Relaxed structures: amorphous SiO2/HfO2 with an oxide layer of 75% P and 25% Tl

Each slab has the added oxide between SiO2 below and HfO2 above. Learned potentials melted, quenched and relaxed it. DFT then relaxed only its middle, for up to 12 steps.

A slab (Hf24O112P6Si24Tl2), relaxed in r2SCAN:
168
Lattice="10.5 0 0 0 10.5 0 0 0 30" pbc="T T F"
O 8.124 0.929 5.201
O 7.974 6.078 5.345
O 9.106 3.44 5.402
O 7.489 8.835 5.418
O 5.513 0.102 5.514
O 0.269 1.223 5.473
Si 9.298 1.867 5.839
Si 7.098 10.354 5.863
O 2.879 0.58 6.013
O 4.642 2.486 6.106
Si 8.251 4.642 6.124
O 5.643 7.14 6.138
Si 7.268 7.373 6.099
O 6.774 4.021 6.323
O 1.047 9.253 6.278
Si 1.318 0.357 6.394
Si 4.408 0.924 6.398
O 4.247 4.987 6.361
O 2.831 7.26 6.457
Si 5.257 3.793 6.792
Si 4.265 6.544 6.781
Si 1.547 7.996 7.184
O 7.22 0.104 7.475
O 9.171 1.807 7.459
O 9.016 5.047 7.513
O 0.276 7.023 7.467
O 8.074 7.434 7.532
O 1.049 0.831 7.931
O 4.71 0.629 7.988
Si 9.333 6.546 8.087
O 5.75 8.758 8.291
O 5.366 3.629 8.405
O 4.401 6.579 8.403
Si 6.03 10.327 8.528
Si 10.263 1.562 8.612
O 2.059 8.61 8.592
O 0.152 3.084 9.048
O 2.837 3.448 8.965
Si 5.142 7.678 9.306
Si 4.312 3.534 9.625
O 9.352 6.545 9.717
O 9.732 0.671 9.848
Si 1.489 3.474 9.87
O 6.426 0.115 10.053
Si 2.555 8.767 10.12
O 6.281 7.004 10.213
O 4.139 8.498 10.256
O 1.337 4.973 10.414
O 4.554 2.264 10.578
O 4.468 4.845 10.571
O 2.245 10.257 10.615
Tl 7.982 4.12 10.682
O 1.889 7.564 10.939
O 1.554 2.36 11.011
O 9.671 8.777 11.081
Si 9.437 7.186 11.259
Si 9.645 10.396 11.301
Si 1.58 6.111 11.546
Si 1.852 0.918 11.695
Si 6.655 10.418 11.677
Si 6.484 7.267 11.82
O 8.22 0.285 11.938
O 8.041 6.791 12.001
O 0.068 6.379 12.102
O 6.396 8.86 12.066
O 0.397 0.377 12.222
Si 4.51 2.029 12.216
Si 4.356 5.056 12.198
O 5.787 1.054 12.435
O 2.827 5.6 12.465
O 3.133 1.268 12.601
O 5.474 6.205 12.552
O 4.64 3.566 12.81
O 4.081 9.316 13.74
O 0.658 2.13 14.625
O 6.298 10.042 14.749
P 4.66 9.992 14.921
O 8.62 0.404 15.08
O 4.258 0.936 15.195
Tl 2.709 7.206 15.3
O 2.977 3.031 15.352
O 9.729 6.347 15.383
P 7.204 0.478 15.679
O 6.633 1.865 15.698
P 1.519 2.851 15.687
Hf 10.457 0.544 15.996
O 7.472 5.315 15.971
O 5.289 6.749 15.964
O 5.246 4.259 16.081
O 4.424 9.21 16.214
O 0.948 9.453 16.235
O 0.978 4.148 16.305
P 8.697 6.325 16.415
P 5.945 5.538 16.479
Hf 4.639 2.413 16.682
O 7.987 7.619 16.78
O 1.271 1.828 16.887
O 7.237 10.342 17.064
O 9.114 5.576 17.788
O 9.801 0.093 17.903
O 2.824 7.882 17.886
O 4.964 0.812 17.98
O 6.209 5.524 18.047
O 3.151 2.848 18.137
O 6.279 2.843 18.122
O 9.691 2.869 18.201
Hf 4.389 9.388 18.218
Hf 1.025 9.175 18.34
Hf 1.22 3.704 18.366
O 2.535 5.424 18.436
O 9.896 8.003 18.428
Hf 8.109 9.014 18.385
O 2.605 10.402 18.398
Hf 7.939 3.798 18.53
O 6.098 8.396 18.654
P 2.729 6.787 19.037
Hf 9.742 1.271 19.662
Hf 3.032 1.418 19.688
Hf 6.129 1.401 19.675
Hf 9.756 6.423 19.687
Hf 6.276 6.693 19.722
O 4.105 6.933 19.736
O 1.44 7.354 19.711
O 1.124 2.195 19.765
O 0.451 4.818 19.921
O 7.917 10.359 19.931
O 7.961 2.396 19.992
O 8.022 7.59 19.952
O 7.863 5.113 20.077
O 0.588 10.12 20.093
O 4.514 10.245 20.139
O 4.604 2.445 20.314
O 2.64 0.873 21.748
O 6.14 0.873 21.75
O 9.64 0.866 21.751
O 2.641 6.125 21.753
O 6.14 6.126 21.755
O 9.644 6.116 21.755
O 2.641 3.598 21.948
O 6.144 3.6 21.943
O 9.642 3.59 21.945
O 6.14 8.847 21.948
O 9.641 8.84 21.936
O 2.642 8.847 21.95
Hf 0.891 4.712 22.238
Hf 4.392 4.716 22.233
Hf 7.894 4.714 22.237
Hf 0.89 9.96 22.229
Hf 4.39 9.964 22.235
Hf 7.891 9.963 22.23
Hf 2.64 2.126 23.334
Hf 6.141 2.129 23.332
Hf 9.64 2.123 23.336
Hf 2.64 7.376 23.339
Hf 6.14 7.379 23.339
Hf 9.641 7.378 23.334
O 0.889 0.831 23.701
O 4.388 0.836 23.704
O 7.89 0.833 23.703
O 0.893 6.083 23.709
O 4.389 6.085 23.707
O 7.891 6.085 23.708
O 0.889 3.272 23.766
O 4.393 3.276 23.758
O 7.891 3.275 23.763
O 0.886 8.525 23.761
O 4.391 8.527 23.767
O 7.894 8.527 23.759

A slab (Hf24O112P6Si24Tl2), relaxed in r2SCAN:
168
Lattice="10.5 0 0 0 10.5 0 0 0 30" pbc="T T F"
O 7.371 4.934 5.293
O 4.651 5.591 5.266
O 1.428 1.684 5.541
O 9.384 2.866 5.535
O 2.756 3.813 5.502
O 6.246 7.569 5.48
O 9.777 0.232 5.805
Si 6.162 5.963 5.782
O 4.251 1.66 5.967
Si 10.389 1.69 6.109
O 6.855 2.518 6.145
Si 8.045 3.649 6.122
Si 3.29 5.213 6.084
O 2.093 6.323 6.096
O 6.211 10.37 6.106
Si 2.782 2.344 6.189
O 8.3 8.687 6.253
O 0.492 8.458 6.443
Si 6.706 8.83 6.426
Si 5.757 1.38 6.581
Si 9.676 9.382 6.689
Si 1.117 7.121 7.135
O 6.214 5.723 7.388
O 8.59 4.231 7.562
O 3.717 4.89 7.614
O 10.267 6.33 7.621
O 10.495 1.789 7.741
O 2.528 2.356 7.808
O 6.161 8.542 7.923
O 5.701 1.542 8.193
O 9.468 9.701 8.259
O 0.676 4.146 8.425
Si 9.78 4.975 8.387
Si 5.046 5.304 8.42
O 2.06 7.514 8.406
Si 1.121 2.605 8.582
O 5.366 3.972 9.287
O 4.479 6.518 9.342
Si 3.346 7.698 9.456
O 4.355 9.035 9.516
Si 6.013 8.977 9.466
O 7.114 10.203 9.544
Si 5.474 2.363 9.574
Si 8.737 10.168 9.588
O 9.214 5.351 9.858
O 9.167 1.156 10.062
O 1.105 2.055 10.117
O 4.247 1.67 10.402
O 6.758 2.295 10.555
O 9.463 9.085 10.561
O 6.606 8.107 10.694
O 2.588 7.705 10.875
Si 10.361 1.567 11.06
Si 8.86 5.403 11.438
O 2.54 10.316 11.494
Si 3.8 0.845 11.736
O 7.731 4.317 11.787
O 9.898 2.813 11.969
Si 6.969 2.95 12.006
O 8.26 6.753 12.019
Si 2.306 8.783 12.046
Si 9.912 9.369 12.093
O 10.465 0.399 12.161
Si 7.34 8.063 12.17
O 4.989 10.353 12.249
O 10.267 5.146 12.264
O 0.748 8.54 12.51
O 3.35 1.97 12.834
O 8.46 9.125 12.798
O 1.545 3.569 13.014
P 10.482 3.81 13.069
O 6.082 8.118 13.177
O 3.377 8.52 13.235
O 6.353 2.421 13.259
Si 4.871 9.169 13.403
P 2.55 2.693 13.97
O 9.842 3.712 14.356
O 1.802 1.743 14.837
O 3.362 3.636 14.796
O 4.987 9.883 14.819
Tl 0.418 10.031 15.565
O 4.782 7.205 15.874
O 8.642 0.509 15.983
O 4.397 1.395 16.095
O 6.304 5.144 16.232
Tl 2.079 6.581 16.203
P 4.769 10.443 16.244
O 9.432 5.976 16.323
O 7.226 7.417 16.499
P 5.851 6.554 16.643
O 7.106 2.447 16.781
P 8.45 1.686 16.867
O 9.669 2.587 16.914
Hf 3.008 2.779 16.893
O 3.607 9.692 16.915
O 1.483 4.006 17.002
O 6.077 10.161 16.978
P 8.689 7.065 17.077
O 9.407 8.387 17.251
Hf 6.41 3.992 17.907
Hf 10.213 4.425 17.857
O 4.469 3.468 18.11
O 5.498 6.326 18.176
O 2.217 1.632 18.309
O 1.036 9.926 18.26
O 8.315 1.047 18.435
O 8.358 6.378 18.417
O 0.8 6.024 18.456
O 8.277 3.888 18.664
O 4.701 0.885 18.864
Hf 3.001 10.041 18.862
Hf 9.782 9.83 19.033
Hf 6.386 10.236 18.999
O 2.729 8.116 19.414
O 7.879 8.948 19.464
O 5.046 8.944 19.614
O 10.355 3.256 19.658
O 6.371 3.324 19.96
Hf 8.356 2.418 20.111
Hf 1.272 6.891 20.114
Hf 4.675 7.064 20.07
Hf 1.433 2.135 20.159
Hf 4.628 2.357 20.176
O 10.247 8.342 20.192
Hf 8.406 7.157 20.272
O 9.971 0.802 20.518
O 2.932 3.306 20.453
O 6.719 0.896 20.622
O 2.866 0.592 20.659
O 9.941 5.91 20.734
O 3.075 5.996 20.683
O 6.522 6.343 20.654
O 1.273 1.976 22.302
O 4.768 1.975 22.296
O 8.277 1.978 22.294
O 1.274 7.225 22.298
O 4.771 7.226 22.298
O 8.274 7.228 22.296
O 1.272 4.703 22.492
O 4.769 4.704 22.487
O 8.271 4.706 22.488
O 1.274 9.951 22.49
O 4.77 9.954 22.494
O 8.274 9.958 22.49
Hf 3.021 0.572 22.787
Hf 6.521 0.571 22.781
Hf 10.025 0.574 22.782
Hf 3.02 5.823 22.783
Hf 6.52 5.823 22.781
Hf 10.021 5.822 22.781
Hf 1.271 3.238 23.883
Hf 4.769 3.237 23.877
Hf 8.271 3.236 23.876
Hf 1.272 8.487 23.881
Hf 4.771 8.486 23.882
Hf 8.273 8.489 23.878
O 6.522 1.948 24.247
O 6.523 7.198 24.25
O 10.022 7.199 24.25
O 3.022 1.949 24.256
O 10.022 1.948 24.253
O 3.021 4.39 24.309
O 6.518 4.387 24.303
O 10.019 4.389 24.307
O 3.021 7.198 24.253
O 3.02 9.639 24.314
O 6.522 9.639 24.307
O 10.022 9.641 24.307

A slab (Hf24O112P6Si24Tl2), relaxed in r2SCAN:
168
Lattice="10.5 0 0 0 10.5 0 0 0 30" pbc="T T F"
O 0.847 8.879 5.083
O 0.932 1.259 5.299
O 0.265 6.257 5.41
O 2.784 7.264 5.426
Si 1.23 7.497 5.854
Si 0.783 10.255 5.935
O 1.045 3.868 6.004
O 5.348 8.243 6.036
O 8.918 4.305 6.073
O 4.71 5.647 6.163
Si 10.377 4.962 6.317
Si 4.135 7.156 6.283
Si 1.398 2.364 6.428
O 9.794 10.191 6.531
O 8.168 1.87 6.654
O 2.973 2.084 6.73
O 4.761 0.127 6.82
O 6.418 3.913 6.851
Si 7.937 3.423 7.027
O 7.31 9.97 7.036
O 2.071 10.156 6.953
Si 5.804 9.42 7.104
Si 8.584 0.428 7.278
Si 3.33 0.616 7.359
Si 5.347 4.935 7.479
O 1.03 7.616 7.483
O 0.608 2.029 7.809
O 3.703 7.353 7.841
O 10.328 5.417 7.879
O 4.253 4.157 8.388
O 5.888 6.121 8.501
O 8.192 3.64 8.601
Si 0.256 6.779 8.648
O 5.713 8.797 8.608
O 9.165 0.664 8.8
Si 4.938 7.411 8.898
O 3.46 0.611 8.967
Si 10.479 1.513 9.213
O 9.653 7.81 9.262
Si 4.114 3.568 9.883
O 1.159 6.273 9.913
O 1.096 0.68 10.007
O 5.275 2.44 10.058
O 2.696 2.818 10.101
Si 2.616 1.185 10.217
O 10.038 2.737 10.161
Si 8.585 3.432 10.164
O 4.453 7.344 10.418
Si 9.538 8.513 10.724
O 6.63 0.164 10.913
O 4.241 4.754 10.975
O 8.712 4.809 11.006
O 7.579 2.556 11.088
O 9.308 10.107 11.059
Si 6.197 1.728 11.183
O 7.969 8.192 11.232
Si 1.109 6.654 11.496
O 3.17 0.683 11.613
Si 4.136 6.254 11.563
O 0.364 8.101 11.564
Si 7.789 9.792 11.601
O 2.614 6.552 12.092
O 0.126 5.751 12.421
Si 9.131 5.142 12.536
O 5.388 1.71 12.579
O 5.243 6.387 12.728
Si 4.082 0.735 12.963
O 7.956 6.077 13.138
O 7.811 9.953 13.221
O 9.351 3.869 13.547
O 4.362 9.85 13.578
Si 6.508 6.49 13.717
O 3.185 1.777 13.993
O 6.549 8.036 14.242
P 7.381 9.326 14.575
O 4.387 3.764 14.791
O 7.776 2.62 14.93
O 6.214 5.436 14.926
P 9.032 3.518 15.055
Tl 1.757 5.543 15.105
P 3.697 2.404 15.296
O 6.566 10.352 15.306
O 8.564 8.9 15.425
Tl 3.503 8.797 15.74
O 10.137 2.836 15.831
P 5.093 4.819 15.821
O 8.838 4.836 15.847
O 4.746 1.533 15.936
O 2.615 2.77 16.271
O 4.1 5.819 16.25
Hf 6.723 1.731 16.423
O 5.735 3.891 16.841
O 1.533 6.952 17.167
Hf 8.007 8.873 17.498
O 1.702 0.52 17.598
O 7.846 2.96 17.606
O 1.315 4.49 17.613
O 7.202 7.121 17.618
O 7.481 0.411 17.659
Hf 9.502 4.117 17.735
Hf 1.886 2.498 18.251
P 1.366 5.958 18.256
O 3.684 9.546 18.255
O 9.495 8.727 18.646
P 2.42 10.181 18.706
O 10.438 2.563 18.783
O 10.379 5.889 18.777
O 5.419 1.985 18.885
Hf 6.516 3.733 19.041
O 5.333 5.416 19.078
O 6.575 9.093 19.1
O 8.241 4.812 19.22
O 2.333 6.068 19.431
Hf 6.423 7.169 19.505
O 1.475 9.289 19.486
O 2.718 0.976 19.642
Hf 6.779 0.497 19.673
O 2.985 3.473 19.673
O 7.602 2.424 20.233
O 8.566 0.097 20.397
Hf 10.151 9.208 20.447
Hf 3.954 5.456 20.548
Hf 4.155 2.04 20.634
Hf 9.529 2.02 20.663
Hf 9.425 5.771 20.688
O 7.887 7.003 20.73
O 5.225 3.8 21.033
O 4.979 7.104 20.969
O 0.328 0.529 21.144
O 5.367 0.494 21.089
O 10.277 3.896 21.128
O 0.104 7.331 21.124
O 4.066 2.099 22.754
O 9.313 2.097 22.75
O 4.061 5.591 22.756
O 9.31 5.591 22.758
O 4.064 9.09 22.757
O 9.312 9.088 22.756
O 6.589 2.092 22.946
O 1.338 2.093 22.951
O 1.336 5.592 22.959
O 6.587 5.591 22.953
O 1.338 9.09 22.954
O 6.588 9.091 22.951
Hf 0.226 0.342 23.238
Hf 5.476 0.342 23.24
Hf 0.223 3.842 23.243
Hf 5.472 3.841 23.239
Hf 0.223 7.341 23.246
Hf 5.473 7.339 23.24
Hf 2.81 2.092 24.338
Hf 8.06 2.092 24.335
Hf 2.809 5.59 24.343
Hf 8.058 5.59 24.341
Hf 2.809 9.09 24.341
Hf 8.058 9.09 24.339
O 4.103 0.344 24.71
O 9.352 0.344 24.705
O 4.101 3.841 24.712
O 9.352 3.84 24.715
O 4.1 7.341 24.711
O 9.35 7.341 24.716
O 1.663 0.343 24.764
O 6.913 0.344 24.764
O 1.66 3.84 24.77
O 6.911 3.84 24.764
O 1.66 7.344 24.774
O 6.91 7.342 24.767
